Relaxed structures: Cmcm SrSn(010) on Fm-3m Al(111)

4 cells of SrSn(010) on 13 of Al(111), with [102] along [3-41]; the film is strained by +0.0% and −2.4% in the plane and +0.7% along its normal. The learned potential PET-MAD placed the film on the substrate, for up to three pairs of terminations. DFT then relaxed up to 6 Å on each side of the interface, with the rest of the substrate held and the rest of the film rigid, and the same atoms of each slab alone.

The interface (78 Al, 16 Sn and 16 Sr atoms), relaxed in r2SCAN+rVV10:
110
Lattice="-2.8127 9.7434 0 -7.0317 -7.3076 0 0 0 38.4" pbc="T T F"
Al -7.033 -4.069 7.46
Al -4.221 -4.069 7.46
Al -8.44 -1.633 7.46
Al -5.627 -1.633 7.46
Al -2.814 -1.633 7.46
Al -7.033 0.803 7.46
Al -4.221 0.803 7.46
Al -1.408 0.803 7.46
Al -8.44 3.239 7.46
Al -5.627 3.239 7.46
Al -2.814 3.239 7.46
Al -4.221 5.675 7.46
Al -2.814 8.111 7.46
Al -7.03 -5.688 9.778
Al -5.624 -3.252 9.778
Al -7.03 -0.816 9.778
Al -4.217 -0.816 9.778
Al -1.405 -0.816 9.778
Al -8.436 1.62 9.778
Al -5.624 1.62 9.778
Al -2.811 1.62 9.778
Al -7.03 4.056 9.778
Al -4.217 4.056 9.778
Al -1.405 4.056 9.778
Al -5.624 6.492 9.778
Al -2.811 6.492 9.778
Al -5.625 -4.872 12.075
Al -7.032 -2.436 12.075
Al -4.219 -2.436 12.075
Al -8.438 0 12.075
Al -5.625 0 12.075
Al -2.813 0 12.075
Al 0 0 12.075
Al -7.032 2.436 12.075
Al -4.219 2.436 12.075
Al -1.406 2.436 12.075
Al -5.625 4.872 12.075
Al -2.813 4.872 12.075
Al -4.219 7.308 12.075
Al -7.032 -4.06 14.371
Al -4.219 -4.06 14.371
Al -8.438 -1.624 14.371
Al -5.625 -1.624 14.371
Al -2.813 -1.624 14.371
Al -7.032 0.812 14.371
Al -4.219 0.812 14.371
Al -1.406 0.812 14.371
Al -8.438 3.248 14.371
Al -5.625 3.248 14.371
Al -2.813 3.248 14.371
Al -4.219 5.684 14.371
Al -2.813 8.12 14.371
Al -7.06 -5.686 16.623
Al -7.071 -0.813 16.641
Al -4.212 -0.82 16.644
Al -5.638 1.648 16.631
Al -4.23 4.05 16.639
Al -7.029 4.052 16.644
Al -5.631 -3.195 16.664
Al -1.425 -0.829 16.653
Al -8.412 1.638 16.673
Al -2.811 1.635 16.705
Al -1.387 4.021 16.68
Al -5.645 6.495 16.708
Al -2.842 6.522 16.657
Al -5.672 -4.889 18.788
Al -5.707 0.036 18.801
Al -2.791 4.864 18.83
Al -0.016 0.025 18.864
Al -8.47 0.022 18.982
Al -2.792 -0.046 18.984
Al -4.277 2.403 18.997
Al -5.702 4.841 19
Al -7.062 -2.429 19.129
Al -4.272 -2.408 19.142
Al -4.248 7.232 19.12
Al -1.465 2.418 19.398
Al -7.072 2.461 19.593
Sr -5.811 -4.229 21.833
Sr -4.778 0.034 21.807
Sr -3.733 4.303 21.803
Sr -2.654 8.584 21.863
Sn -2.836 -2.698 22.421
Sn -7.778 -1.49 22.501
Sn -1.772 1.606 22.488
Sn -6.688 2.745 22.547
Sn -2.322 -0.582 24.404
Sn -6.181 4.936 24.415
Sn -7.242 0.632 24.462
Sn -1.248 3.699 24.461
Sr -6.36 -6.353 25.084
Sr -5.303 -2.086 25.078
Sr -4.239 2.171 25.066
Sr -3.194 6.426 25.07
Sr -2.313 -0.571 27.841
Sr -7.236 0.647 27.841
Sr -1.259 3.692 27.841
Sr -6.181 4.91 27.841
Sn -6.355 -6.352 28.561
Sn -5.301 -2.089 28.561
Sn -4.246 2.174 28.561
Sn -3.191 6.436 28.561
Sn -5.823 -4.223 30.53
Sn -4.769 0.04 30.53
Sn -3.714 4.302 30.53
Sn -2.659 8.565 30.53
Sr -2.834 -2.703 31.055
Sr -7.757 -1.485 31.055
Sr -1.78 1.56 31.055
Sr -6.702 2.778 31.055

The strained slab of Cmcm SrSn(010) alone (16 Sn and 16 Sr atoms), relaxed in r2SCAN+rVV10:
32
Lattice="-2.8127 9.7434 0 -7.0317 -7.3076 0 0 0 22.4" pbc="T T F"
Sr -5.821 -4.24 6.582
Sr -4.766 0.023 6.582
Sr -3.712 4.286 6.582
Sr -2.657 8.549 6.582
Sn -2.832 -2.718 7.151
Sn -7.755 -1.5 7.151
Sn -1.778 1.545 7.151
Sn -6.7 2.763 7.151
Sn -2.307 -0.586 9.106
Sn -7.229 0.632 9.106
Sn -1.252 3.677 9.106
Sn -6.174 4.895 9.106
Sr -6.35 -6.371 9.839
Sr -5.295 -2.108 9.839
Sr -4.24 2.154 9.839
Sr -3.186 6.417 9.839
Sr -2.309 -0.59 12.558
Sr -7.231 0.628 12.558
Sr -1.254 3.672 12.558
Sr -6.177 4.89 12.558
Sn -6.351 -6.372 13.278
Sn -5.296 -2.109 13.278
Sn -4.242 2.154 13.278
Sn -3.187 6.417 13.278
Sn -5.819 -4.243 15.247
Sn -4.765 0.02 15.247
Sn -3.71 4.283 15.247
Sn -2.655 8.545 15.247
Sr -2.83 -2.723 15.772
Sr -7.752 -1.505 15.772
Sr -1.776 1.54 15.772
Sr -6.698 2.758 15.772
